Relaxed structures: Fm-3m Al(111) on Im-3m Nb(100)

5 cells of Al(111) on 3 of Nb(100), with [1-21] along [01-1]; the film is strained by −0.6% and −4.4% in the plane and +2.2% along its normal. The learned potential PET-MAD placed the film on the substrate, for up to three pairs of terminations. DFT then relaxed up to 6 Å on each side of the interface, with the rest of the substrate held and the rest of the film rigid, and the same atoms of each slab alone.

The interface (Al30Nb21), relaxed in r2SCAN+rVV10:
51
Lattice="3.2942 3.2942 0 -6.5885 3.2942 0 0 0 38.4" pbc="T T F"
Nb -3.298 3.288 7.288
Nb -0.003 3.288 7.288
Nb -3.298 6.582 7.288
Nb -1.649 1.645 8.754
Nb -4.943 4.939 8.754
Nb -1.649 4.939 8.754
Nb 0.001 0.001 10.414
Nb -3.294 3.295 10.414
Nb 0.001 3.295 10.414
Nb -1.647 1.647 12.078
Nb 1.647 1.647 12.078
Nb -1.647 4.941 12.078
Nb 0.002 0.004 13.711
Nb -3.292 3.294 13.71
Nb -0.004 3.29 13.716
Nb -1.654 1.635 15.349
Nb 1.65 1.654 15.346
Nb -1.635 4.94 15.342
Nb -0.052 3.223 16.892
Nb -6.534 3.318 16.918
Nb -3.269 3.319 16.915
Al 1.612 1.824 18.4
Al -1.471 4.874 18.391
Al -1.74 1.538 18.494
Al -6.335 3.225 19.652
Al -3.353 3.505 19.651
Al -0.133 3.15 20.274
Al -4.838 4.664 21.52
Al -1.907 5.025 21.517
Al -0.859 0.632 21.79
Al -2.654 2.431 21.8
Al 0.316 1.644 23.987
Al -4.295 2.962 23.987
Al -1.66 3.62 23.987
Al 0.975 4.279 23.987
Al -3.637 5.597 23.987
Al -1.221 2.083 26.334
Al 1.415 2.742 26.334
Al -5.833 3.401 26.334
Al -3.197 4.06 26.334
Al -0.562 4.718 26.334
Al -0.765 0.557 28.681
Al -2.742 2.533 28.681
Al -0.107 3.192 28.681
Al -4.718 4.51 28.681
Al -2.083 5.169 28.681
Al 0.337 1.668 31.049
Al -4.275 2.986 31.049
Al -1.64 3.644 31.049
Al 0.996 4.303 31.049
Al -3.616 5.621 31.049

The strained slab of Fm-3m Al(111) alone (Al30), relaxed in r2SCAN+rVV10:
30
Lattice="3.2942 3.2942 0 -6.5885 3.2942 0 0 0 25.6" pbc="T T F"
Al -1.18 2.034 6.931
Al 1.455 2.693 6.931
Al -5.792 3.352 6.931
Al -3.157 4.011 6.931
Al -0.521 4.669 6.931
Al -0.758 0.537 9.253
Al -2.735 2.514 9.253
Al -0.099 3.172 9.253
Al -4.711 4.49 9.253
Al -2.076 5.149 9.253
Al 0.333 1.659 11.623
Al -4.279 2.977 11.623
Al -1.643 3.636 11.623
Al 0.992 4.295 11.623
Al -3.62 5.612 11.623
Al -1.204 2.098 13.969
Al 1.431 2.757 13.969
Al -5.816 3.416 13.969
Al -3.181 4.075 13.969
Al -0.545 4.734 13.969
Al -0.749 0.572 16.316
Al -2.725 2.549 16.316
Al -0.09 3.208 16.316
Al -4.702 4.525 16.316
Al -2.066 5.184 16.316
Al 0.354 1.683 18.685
Al -4.258 3.001 18.685
Al -1.623 3.66 18.685
Al 1.013 4.319 18.685
Al -3.599 5.636 18.685
